Relaxed structures: I4/mmm TiAl3(101) on P4/mbm Hf3Ge2(100)

6 cells of TiAl3(101) on 4 of Hf3Ge2(100), with [1-1-1] along [01-2]; the film is strained by +1.7% and −4.1% in the plane and +0.9% along its normal. The learned potential PET-MAD placed the film on the substrate, for up to three pairs of terminations. DFT then relaxed up to 6 Å on each side of the interface, with the rest of the substrate held and the rest of the film rigid, and the same atoms of each slab alone.

The interface (72 Al, 32 Ge, 48 Hf and 24 Ti atoms), relaxed in r2SCAN+rVV10:
176
Lattice="7.3683 7.0883 0 -7.3683 7.0883 0 0 0 40.32" pbc="T T F"
Ge 0 2.688 6.512
Ge -3.684 9.777 6.512
Ge 0 9.777 6.512
Ge 3.684 9.777 6.512
Hf -1.843 4.573 6.949
Hf 1.841 4.573 6.949
Hf -1.843 11.661 6.949
Hf 1.841 11.661 6.949
Hf -5.528 8.353 7.914
Hf -1.844 8.353 7.914
Hf 1.84 8.353 7.914
Hf 5.524 8.353 7.914
Ge -3.684 6.18 8.102
Ge 0 6.18 8.102
Ge 3.684 6.18 8.102
Ge 0 13.268 8.102
Hf -3.683 3.55 9.167
Hf 0.001 3.55 9.167
Hf 3.685 3.55 9.167
Hf 0.001 10.638 9.167
Ge 0 0.92 10.032
Ge -3.684 8.008 10.032
Ge 0 8.008 10.032
Ge 3.684 8.008 10.032
Hf -5.526 5.891 10.289
Hf -1.842 5.891 10.289
Hf 1.842 5.891 10.289
Hf 5.526 5.89 10.289
Hf -1.842 2.339 11.459
Hf 1.842 2.339 11.459
Hf -1.842 9.428 11.459
Hf 1.842 9.428 11.459
Ge -3.684 4.47 11.739
Ge 0 4.47 11.739
Ge 3.684 4.47 11.739
Ge 0 11.558 11.739
Hf 0 0 12.664
Hf -3.684 7.088 12.664
Hf 0 7.088 12.664
Hf 3.684 7.088 12.664
Ge 0 2.619 13.589
Ge -3.684 9.707 13.589
Ge 0 9.707 13.589
Ge 3.684 9.707 13.589
Hf -1.842 4.749 13.869
Hf 1.842 4.749 13.869
Hf -1.842 11.837 13.869
Hf 1.842 11.837 13.869
Hf -5.533 8.31 14.988
Hf -1.847 8.303 15.026
Hf 1.844 8.274 15.017
Hf 5.529 8.285 14.971
Ge -0.002 13.245 15.242
Ge 3.686 6.138 15.3
Ge -3.678 6.177 15.272
Ge -0.009 6.166 15.331
Hf -0.028 3.566 16.221
Hf -3.668 10.631 16.247
Hf 0.04 10.594 16.193
Hf 3.663 10.631 16.213
Ge -0.043 0.92 17.087
Ge 3.756 7.944 17.121
Ge -3.703 8.054 17.145
Ge -0.018 8.017 17.196
Hf -5.545 5.907 17.309
Hf 5.616 5.772 17.402
Hf -1.928 5.881 17.462
Hf 1.861 5.869 17.457
Hf -1.862 2.472 18.407
Hf 1.717 2.398 18.465
Hf 1.993 9.29 18.549
Hf -1.89 9.388 18.737
Ge 0.286 11.379 18.78
Ge -3.861 4.45 18.891
Ge -0.032 4.476 18.947
Ge 3.677 4.403 18.982
Hf 4.233 6.996 19.737
Hf -4.203 7.163 19.696
Hf -0.029 14.129 19.653
Hf -0.073 7.063 19.792
Al -1.342 11.864 20.387
Al -2.478 5.513 20.757
Al 1.984 5.586 20.767
Al -4.099 9.521 20.893
Al 0.448 9.489 20.869
Al -1.717 2.012 21.082
Ti 1.825 11.934 21.076
Ti 2.922 8.3 21.648
Ti -0.427 4.464 21.696
Ti -1.874 8.21 21.71
Ti 0.872 1.222 21.759
Ti 4.15 4.644 21.919
Al 5.603 6.941 22.409
Al -4.221 7.083 22.545
Al -3.086 3.689 22.582
Al 0.557 7.171 22.569
Al -0.742 10.8 22.741
Al 1.835 3.663 22.764
Al 1.754 9.869 23.393
Al 0.651 13.203 23.397
Al -0.648 2.563 23.524
Al -1.838 6.104 23.473
Al 2.977 6.239 23.525
Al -3.166 9.663 23.543
Al 4.204 8.651 24.27
Al -4.394 5.12 24.415
Al 0.488 5.126 24.41
Al 5.367 5.169 24.426
Al -5.622 8.605 24.383
Al -0.739 8.662 24.362
Ti -2.019 4.076 25.246
Ti -3.24 7.595 25.23
Ti 6.589 7.607 25.216
Ti 1.649 7.689 25.208
Ti 2.902 4.114 25.274
Ti 0.427 11.198 25.273
Al 0.39 3.051 26.123
Al -5.765 6.6 26.129
Al -0.851 6.61 26.134
Al 4.048 6.647 26.134
Al -2.073 10.144 26.136
Al 2.841 10.127 26.101
Al -3.356 5.578 27.01
Al 1.556 5.578 27.01
Al -4.584 9.122 27.01
Al 0.328 9.122 27.01
Al 5.24 9.122 27.01
Al -0.9 12.666 27.01
Al 0.277 0.99 27.89
Al -0.951 4.534 27.89
Al 3.962 4.534 27.89
Al -2.179 8.078 27.89
Al 2.733 8.078 27.89
Al 1.505 11.622 27.89
Ti -3.46 3.508 28.767
Ti 1.452 3.508 28.767
Ti -4.688 7.052 28.767
Ti 0.224 7.052 28.767
Ti 5.136 7.052 28.767
Ti -1.004 10.596 28.767
Al -1.065 2.487 29.635
Al -2.293 6.031 29.635
Al 2.619 6.031 29.635
Al -3.521 9.576 29.635
Al 1.392 9.576 29.635
Al 0.163 13.12 29.635
Al 1.339 1.447 30.508
Al -4.801 4.991 30.508
Al 0.111 4.991 30.508
Al 5.023 4.991 30.508
Al -1.117 8.535 30.508
Al 3.795 8.535 30.508
Al -2.408 3.947 31.369
Al 2.504 3.947 31.369
Al -3.636 7.492 31.369
Al 1.276 7.492 31.369
Al 6.188 7.492 31.369
Al 0.048 11.036 31.369
Ti 0.004 2.92 32.271
Ti -6.137 6.464 32.271
Ti -1.225 6.464 32.271
Ti 3.688 6.464 32.271
Ti -2.453 10.009 32.271
Ti 2.46 10.008 32.271
Al -3.832 5.427 33.145
Al 1.081 5.427 33.145
Al -5.059 8.971 33.145
Al -0.147 8.971 33.145
Al 4.765 8.971 33.145
Al -1.375 12.516 33.145
Al -0.389 0.733 33.888
Al -1.617 4.277 33.888
Al 3.295 4.277 33.888
Al -2.845 7.821 33.888
Al 2.067 7.821 33.888
Al 0.839 11.365 33.888

The strained slab of I4/mmm TiAl3(101) alone (72 Al and 24 Ti atoms), relaxed in r2SCAN+rVV10:
96
Lattice="7.3683 7.0883 0 -7.3683 7.0883 0 0 0 26.88" pbc="T T F"
Al -1.725 2.185 6.916
Al -2.953 5.729 6.916
Al 1.959 5.729 6.916
Al -4.181 9.273 6.916
Al 0.731 9.273 6.916
Al -0.497 12.817 6.916
Ti 0.643 1.081 7.687
Ti -0.585 4.625 7.687
Ti 4.327 4.625 7.687
Ti -1.813 8.169 7.687
Ti 3.099 8.169 7.687
Ti 1.871 11.713 7.687
Al -3.096 3.634 8.601
Al 1.816 3.634 8.601
Al -4.324 7.178 8.601
Al 0.588 7.178 8.601
Al 5.5 7.178 8.601
Al -0.64 10.722 8.601
Al -0.679 2.59 9.485
Al -1.907 6.134 9.485
Al 3.005 6.134 9.485
Al -3.135 9.678 9.485
Al 1.777 9.678 9.485
Al 0.549 13.223 9.485
Al -4.417 5.098 10.387
Al 0.495 5.098 10.387
Al -5.645 8.642 10.387
Al -0.733 8.642 10.387
Al 4.179 8.642 10.387
Al -1.961 12.186 10.387
Ti -2.017 4.069 11.274
Ti 2.895 4.069 11.274
Ti -3.245 7.613 11.274
Ti 1.667 7.613 11.274
Ti 6.579 7.613 11.274
Ti 0.439 11.157 11.274
Al 0.38 3.04 12.149
Al -5.761 6.584 12.149
Al -0.848 6.584 12.149
Al 4.064 6.584 12.149
Al -2.076 10.128 12.149
Al 2.836 10.128 12.149
Al -3.359 5.553 13.037
Al 1.553 5.553 13.037
Al -4.587 9.097 13.037
Al 0.325 9.097 13.037
Al 5.237 9.097 13.037
Al -0.903 12.641 13.037
Al 0.274 0.965 13.917
Al -0.954 4.509 13.917
Al 3.958 4.509 13.917
Al -2.182 8.053 13.917
Al 2.73 8.053 13.917
Al 1.502 11.597 13.917
Ti -3.463 3.483 14.793
Ti 1.449 3.483 14.793
Ti -4.691 7.027 14.793
Ti 0.221 7.027 14.793
Ti 5.133 7.027 14.793
Ti -1.007 10.571 14.793
Al -1.068 2.462 15.662
Al -2.296 6.006 15.662
Al 2.616 6.006 15.662
Al -3.524 9.551 15.662
Al 1.388 9.551 15.662
Al 0.16 13.095 15.662
Al 1.336 1.422 16.535
Al -4.805 4.966 16.535
Al 0.108 4.966 16.535
Al 5.02 4.966 16.535
Al -1.12 8.51 16.535
Al 3.792 8.51 16.535
Al -2.411 3.922 17.396
Al 2.501 3.922 17.396
Al -3.639 7.467 17.396
Al 1.273 7.467 17.396
Al 6.185 7.467 17.396
Al 0.045 11.011 17.396
Ti 0 2.895 18.298
Ti -6.14 6.439 18.298
Ti -1.228 6.439 18.298
Ti 3.684 6.439 18.298
Ti -2.456 9.984 18.298
Ti 2.456 9.983 18.298
Al -3.835 5.402 19.172
Al 1.077 5.402 19.172
Al -5.063 8.946 19.172
Al -0.151 8.946 19.172
Al 4.762 8.946 19.172
Al -1.379 12.491 19.172
Al -0.392 0.708 19.915
Al -1.62 4.252 19.915
Al 3.292 4.252 19.915
Al -2.848 7.796 19.915
Al 2.064 7.796 19.915
Al 0.836 11.34 19.915

The interface (72 Al, 32 Ge, 48 Hf and 24 Ti atoms), relaxed in r2SCAN+rVV10:
176
Lattice="7.3683 7.0883 0 -7.3683 7.0883 0 0 0 40.96" pbc="T T F"
Ge 0 2.688 6.735
Ge -3.684 9.777 6.735
Ge 0 9.777 6.735
Ge 3.684 9.777 6.735
Hf -1.843 4.573 7.172
Hf 1.841 4.573 7.172
Hf -1.843 11.661 7.172
Hf 1.841 11.661 7.172
Hf -5.528 8.353 8.137
Hf -1.844 8.353 8.137
Hf 1.84 8.353 8.137
Hf 5.524 8.353 8.137
Ge -3.684 6.18 8.325
Ge 0 6.18 8.325
Ge 3.684 6.18 8.325
Ge 0 13.268 8.325
Hf -3.683 3.55 9.39
Hf 0.001 3.55 9.39
Hf 3.685 3.55 9.39
Hf 0.001 10.638 9.39
Ge 0 0.92 10.255
Ge -3.684 8.008 10.255
Ge 0 8.008 10.255
Ge 3.684 8.008 10.255
Hf -5.526 5.891 10.512
Hf -1.842 5.891 10.512
Hf 1.842 5.891 10.512
Hf 5.526 5.89 10.512
Hf -1.842 2.339 11.682
Hf 1.842 2.339 11.682
Hf -1.842 9.428 11.682
Hf 1.842 9.428 11.682
Ge -3.684 4.47 11.961
Ge 0 4.47 11.961
Ge 3.684 4.47 11.961
Ge 0 11.558 11.961
Hf 0 0 12.887
Hf -3.684 7.088 12.887
Hf 0 7.088 12.887
Hf 3.684 7.088 12.887
Ge 0 2.619 13.812
Ge -3.684 9.707 13.812
Ge 0 9.707 13.812
Ge 3.684 9.707 13.812
Hf -1.842 4.749 14.091
Hf 1.842 4.749 14.091
Hf -1.842 11.837 14.091
Hf 1.842 11.837 14.091
Hf -5.535 8.294 15.226
Hf 1.848 8.305 15.249
Hf 5.537 8.297 15.234
Hf -1.847 8.307 15.262
Ge -3.69 6.178 15.506
Ge -0.003 6.186 15.519
Ge 3.701 6.174 15.496
Ge 0.002 13.248 15.497
Hf 0.01 3.538 16.399
Hf -3.676 3.558 16.437
Hf 3.655 3.555 16.434
Hf 0.012 10.613 16.422
Ge 0.013 0.913 17.384
Ge -3.749 8.059 17.41
Ge 3.711 8.059 17.376
Ge 0.016 8.073 17.458
Hf -5.535 5.836 17.636
Hf 5.539 5.841 17.611
Hf 1.896 5.924 17.581
Hf -1.881 5.956 17.603
Hf -1.802 2.44 18.728
Hf 1.776 2.462 18.817
Ge -0.004 4.532 18.886
Hf -1.943 9.427 18.912
Hf 1.958 9.439 18.963
Ge -0.005 11.427 19.019
Ge -3.577 4.501 19.091
Ge 3.611 4.475 19.09
Hf 4.039 7.124 19.948
Hf 0.111 14.015 19.939
Hf -0.027 6.982 20.014
Hf -4.075 7.16 20.015
Al -1.922 11.902 20.778
Al 1.947 11.877 20.795
Al -0.141 9.776 21.109
Al 0.17 4.272 21.3
Al -1.325 1.503 21.361
Al 3.861 9.913 21.366
Al -2.047 8.127 21.542
Al 1.966 8.081 21.509
Al 1.393 1.838 21.744
Al -2.362 5.525 21.841
Al 2.519 5.578 21.943
Al 0.078 12.613 22.407
Ti -3.663 10.127 22.526
Ti -4.848 6.615 22.875
Ti 0.035 6.581 22.928
Ti 4.932 6.584 22.852
Ti 1.468 10.224 23.059
Ti -1.321 3.223 23.17
Al -1.257 10.893 23.65
Al -0.011 0.675 23.767
Al 1.232 4.046 23.763
Al -3.668 4.238 23.881
Al 2.497 7.607 23.949
Al -2.438 7.655 23.955
Al 3.652 5.042 24.613
Al -4.946 8.73 24.599
Al 4.87 8.637 24.75
Al 0.011 8.666 24.711
Al -1.291 5.217 24.776
Al 1.231 12.233 24.769
Al 6.052 6.106 25.482
Al -0.088 2.648 25.605
Al 1.144 6.123 25.595
Al -3.799 6.222 25.636
Al -2.558 9.727 25.616
Al 2.382 9.736 25.627
Ti -6.295 7.231 26.448
Ti -2.597 3.664 26.471
Ti 2.308 3.651 26.459
Ti -1.381 7.234 26.495
Ti 3.54 7.159 26.468
Ti -0.153 10.731 26.463
Al -0.209 4.68 27.356
Al 4.703 4.68 27.356
Al -3.893 8.224 27.356
Al 1.019 8.224 27.356
Al 5.931 8.224 27.356
Al 2.247 11.768 27.356
Al 0.977 2.176 28.242
Al -2.707 5.721 28.242
Al 2.205 5.721 28.242
Al -1.479 9.265 28.242
Al 3.433 9.265 28.242
Al -0.251 12.809 28.242
Al -1.529 3.22 29.122
Al -5.214 6.765 29.122
Al -0.301 6.765 29.122
Al 4.611 6.764 29.122
Al -3.986 10.309 29.122
Al 0.927 10.309 29.122
Ti -0.361 0.696 29.981
Ti -4.045 4.24 29.981
Ti 0.867 4.24 29.981
Ti -2.817 7.785 29.981
Ti 2.095 7.785 29.981
Ti -1.589 11.329 29.981
Al -1.645 5.259 30.868
Al 3.267 5.259 30.868
Al -5.329 8.803 30.868
Al -0.417 8.803 30.868
Al 4.495 8.803 30.868
Al 0.811 12.347 30.868
Al -0.458 2.75 31.737
Al -4.142 6.294 31.737
Al 0.77 6.294 31.737
Al 5.682 6.294 31.737
Al -2.914 9.838 31.737
Al 1.998 9.838 31.737
Al -2.957 3.797 32.648
Al 1.955 3.797 32.648
Al -6.641 7.341 32.648
Al -1.729 7.341 32.648
Al 3.183 7.341 32.648
Al -0.501 10.885 32.648
Ti -0.569 4.803 33.51
Ti 4.343 4.803 33.51
Ti -4.253 8.348 33.51
Ti 0.659 8.348 33.51
Ti 5.571 8.348 33.51
Ti 1.887 11.892 33.51
Al 0.549 2.35 34.323
Al -3.135 5.895 34.323
Al 1.777 5.894 34.323
Al -1.907 9.439 34.323
Al 3.005 9.439 34.323
Al -0.679 12.983 34.323

The strained slab of I4/mmm TiAl3(101) alone (72 Al and 24 Ti atoms), relaxed in r2SCAN+rVV10:
96
Lattice="7.3683 7.0883 0 -7.3683 7.0883 0 0 0 26.88" pbc="T T F"
Al -0.733 0.866 6.93
Al -4.417 4.41 6.93
Al 0.495 4.41 6.93
Al -3.189 7.954 6.93
Al 1.723 7.954 6.93
Al -1.961 11.498 6.93
Al 1.456 2.023 7.663
Al -2.228 5.567 7.663
Al 2.684 5.567 7.663
Al -1 9.111 7.663
Al 3.912 9.111 7.663
Al 0.228 12.655 7.663
Ti -1.141 3.064 8.53
Ti -4.825 6.608 8.53
Ti 0.087 6.608 8.53
Ti 4.999 6.608 8.53
Ti -3.597 10.153 8.53
Ti 1.315 10.152 8.53
Al 0.039 0.551 9.455
Al -3.645 4.095 9.455
Al 1.267 4.095 9.455
Al -2.417 7.639 9.455
Al 2.495 7.639 9.455
Al -1.189 11.184 9.455
Al -1.235 5.128 10.312
Al 3.677 5.128 10.312
Al -4.92 8.672 10.312
Al -0.007 8.672 10.312
Al 4.905 8.672 10.312
Al 1.221 12.216 10.312
Al -0.082 2.63 11.198
Al -3.766 6.175 11.198
Al 1.146 6.175 11.198
Al 6.058 6.175 11.198
Al -2.538 9.719 11.198
Al 2.374 9.719 11.198
Ti -2.591 3.655 12.07
Ti 2.321 3.655 12.07
Ti -6.275 7.199 12.07
Ti -1.363 7.199 12.07
Ti 3.549 7.199 12.07
Ti -0.135 10.744 12.07
Al -0.196 4.674 12.953
Al 4.716 4.674 12.953
Al -3.88 8.218 12.953
Al 1.032 8.218 12.953
Al 5.944 8.218 12.953
Al 2.26 11.762 12.953
Al 0.99 2.171 13.838
Al -2.694 5.715 13.838
Al 2.218 5.715 13.838
Al -1.466 9.259 13.838
Al 3.446 9.259 13.838
Al -0.238 12.803 13.838
Al -1.517 3.214 14.718
Al -5.201 6.759 14.718
Al -0.289 6.759 14.718
Al 4.623 6.759 14.718
Al -3.973 10.303 14.718
Al 0.939 10.303 14.718
Ti -0.349 0.69 15.578
Ti -4.033 4.235 15.578
Ti 0.879 4.234 15.578
Ti -2.805 7.779 15.578
Ti 2.107 7.779 15.578
Ti -1.577 11.323 15.578
Al -1.632 5.253 16.464
Al 3.28 5.253 16.464
Al -5.316 8.797 16.464
Al -0.404 8.797 16.464
Al 4.508 8.797 16.464
Al 0.824 12.341 16.464
Al -0.445 2.744 17.334
Al -4.129 6.288 17.334
Al 0.783 6.288 17.334
Al 5.695 6.288 17.334
Al -2.901 9.832 17.334
Al 2.011 9.832 17.334
Al -2.944 3.791 18.244
Al 1.968 3.791 18.244
Al -6.628 7.335 18.244
Al -1.716 7.335 18.244
Al 3.196 7.335 18.244
Al -0.488 10.88 18.244
Ti -0.556 4.798 19.106
Ti 4.356 4.797 19.106
Ti -4.24 8.342 19.106
Ti 0.672 8.342 19.106
Ti 5.584 8.342 19.106
Ti 1.9 11.886 19.106
Al 0.562 2.345 19.919
Al -3.122 5.889 19.919
Al 1.79 5.889 19.919
Al -1.894 9.433 19.919
Al 3.018 9.433 19.919
Al -0.666 12.977 19.919

The interface (72 Al, 32 Ge, 48 Hf and 24 Ti atoms), relaxed in r2SCAN+rVV10:
176
Lattice="7.3683 7.0883 0 -7.3683 7.0883 0 0 0 40.96" pbc="T T F"
Hf -0.002 0.029 6.755
Hf -3.686 7.117 6.755
Hf -0.002 7.117 6.755
Hf 3.682 7.117 6.755
Ge -0.003 2.677 7.516
Ge -3.687 9.765 7.516
Ge -0.002 9.765 7.516
Ge 3.682 9.765 7.516
Hf -1.845 4.726 7.859
Hf 1.84 4.726 7.859
Hf -1.844 11.814 7.859
Hf 1.84 11.814 7.859
Hf -5.528 8.298 8.965
Hf -1.844 8.298 8.965
Hf 1.84 8.298 8.965
Hf 5.525 8.298 8.965
Ge -3.684 6.151 9.276
Ge 0 6.151 9.276
Ge 3.684 6.151 9.276
Ge 0 13.24 9.276
Hf -0.001 3.543 10.195
Hf 3.683 3.542 10.195
Hf -0.001 10.631 10.195
Hf 3.683 10.631 10.195
Ge 0.001 0.924 11.118
Ge -3.683 8.013 11.118
Ge 0.001 8.013 11.118
Ge 3.685 8.013 11.118
Hf -5.527 5.89 11.406
Hf -1.843 5.89 11.406
Hf 1.841 5.89 11.406
Hf 5.525 5.89 11.406
Hf -1.842 2.339 12.531
Hf 1.842 2.339 12.531
Hf -1.842 9.428 12.531
Hf 1.842 9.428 12.531
Ge -3.684 4.47 12.81
Ge 0 4.47 12.81
Ge 3.684 4.47 12.81
Ge 0 11.558 12.81
Hf 0 0 13.736
Hf -3.684 7.088 13.736
Hf 0 7.088 13.736
Hf 3.684 7.088 13.736
Ge 0 2.619 14.661
Ge -3.684 9.707 14.661
Ge 0 9.707 14.661
Ge 3.684 9.707 14.661
Hf -1.852 4.766 14.956
Hf 1.842 4.767 14.955
Hf -1.828 11.832 14.963
Hf 1.83 11.825 14.956
Hf -5.547 8.292 16.048
Hf -1.856 8.295 16.061
Hf 1.843 8.293 16.075
Hf 5.536 8.283 16.058
Ge -3.73 6.168 16.355
Ge -0.004 6.184 16.358
Ge 3.716 6.163 16.361
Ge 0.006 13.229 16.398
Hf -0.033 3.55 17.245
Hf -3.676 10.636 17.277
Hf -0.013 10.618 17.342
Hf 3.649 10.623 17.287
Ge -3.77 8.005 18.143
Ge 0.011 0.841 18.192
Ge -0.033 8.031 18.193
Ge 3.73 8.023 18.165
Hf -1.944 5.968 18.418
Hf 1.902 5.976 18.456
Hf 5.547 5.809 18.566
Hf -5.521 5.852 18.629
Hf 1.761 2.486 19.413
Hf -1.736 2.347 19.469
Hf -1.987 9.273 19.616
Ge -0.025 4.709 19.727
Hf 1.87 9.15 19.768
Ge -3.468 4.354 19.928
Ge 3.488 4.419 19.981
Ge -0.004 11.375 20.052
Al 3.976 7.176 20.804
Al -0.642 7.186 20.918
Al -5.766 7.381 21.282
Al 0.123 3.312 21.64
Al -2.061 11.108 21.596
Ti 1.546 5.76 21.721
Al 2.444 10.949 21.754
Ti -3.425 6.236 21.901
Ti 6.405 6.374 21.966
Ti 2.767 2.787 22.136
Ti -2.399 2.656 22.181
Ti 0.162 9.773 22.166
Al 2.57 8.504 22.775
Al -2.21 8.662 22.795
Al -1.053 5.257 22.943
Al 3.861 5.377 23.1
Al 0.187 1.443 23.206
Al 1.372 12.604 23.166
Al 0.169 7.595 23.753
Al 1.377 4.198 23.929
Al 5.02 7.694 23.889
Al -4.623 7.78 23.882
Al -3.5 4.314 23.95
Al -1.014 11.396 23.964
Al 1.358 10.234 24.667
Al -3.525 10.254 24.711
Al -1.138 3.178 24.751
Al -2.328 6.713 24.77
Al 2.507 6.705 24.851
Al 0.035 13.777 24.971
Ti -1.166 9.211 25.587
Ti 3.697 9.222 25.6
Ti 1.266 2.118 25.664
Ti -4.878 5.718 25.701
Ti 0.017 5.661 25.671
Ti 4.921 5.685 25.703
Al 2.435 4.624 26.535
Al -2.482 4.652 26.547
Al -3.688 8.213 26.527
Al 1.185 8.217 26.52
Al 6.076 8.236 26.553
Al -0.018 11.683 26.561
Al -0.08 3.62 27.427
Al -6.22 7.164 27.427
Al -1.308 7.164 27.427
Al 3.604 7.164 27.427
Al -2.536 10.708 27.427
Al 2.376 10.708 27.427
Al -2.587 2.576 28.307
Al 2.326 2.576 28.307
Al -3.815 6.12 28.307
Al 1.098 6.12 28.307
Al 6.01 6.12 28.307
Al -0.131 9.665 28.307
Ti -0.184 1.55 29.183
Ti -1.412 5.095 29.183
Ti 3.5 5.095 29.183
Ti -2.64 8.639 29.183
Ti 2.272 8.639 29.183
Ti 1.044 12.183 29.183
Al -3.928 4.074 30.051
Al 0.984 4.074 30.051
Al -5.157 7.618 30.051
Al -0.244 7.618 30.051
Al 4.668 7.618 30.051
Al -1.472 11.162 30.051
Al -1.525 3.033 30.924
Al -2.753 6.577 30.924
Al 2.159 6.577 30.924
Al -3.981 10.121 30.924
Al 0.931 10.121 30.924
Al -0.297 13.666 30.924
Al 0.868 1.99 31.786
Al -5.272 5.534 31.786
Al -0.36 5.534 31.786
Al 4.552 5.534 31.786
Al -1.588 9.078 31.786
Al 3.324 9.078 31.786
Ti -2.86 4.507 32.687
Ti 2.052 4.507 32.687
Ti -4.088 8.051 32.687
Ti 0.824 8.051 32.687
Ti 5.736 8.051 32.687
Ti -0.404 11.595 32.687
Al -0.555 3.47 33.562
Al -6.695 7.014 33.562
Al -1.783 7.014 33.562
Al 3.129 7.014 33.562
Al -3.011 10.558 33.562
Al 1.901 10.558 33.562
Al 1.659 2.319 34.304
Al -4.481 5.863 34.304
Al 0.431 5.863 34.304
Al 5.343 5.863 34.304
Al -0.797 9.408 34.304
Al 4.115 9.408 34.304
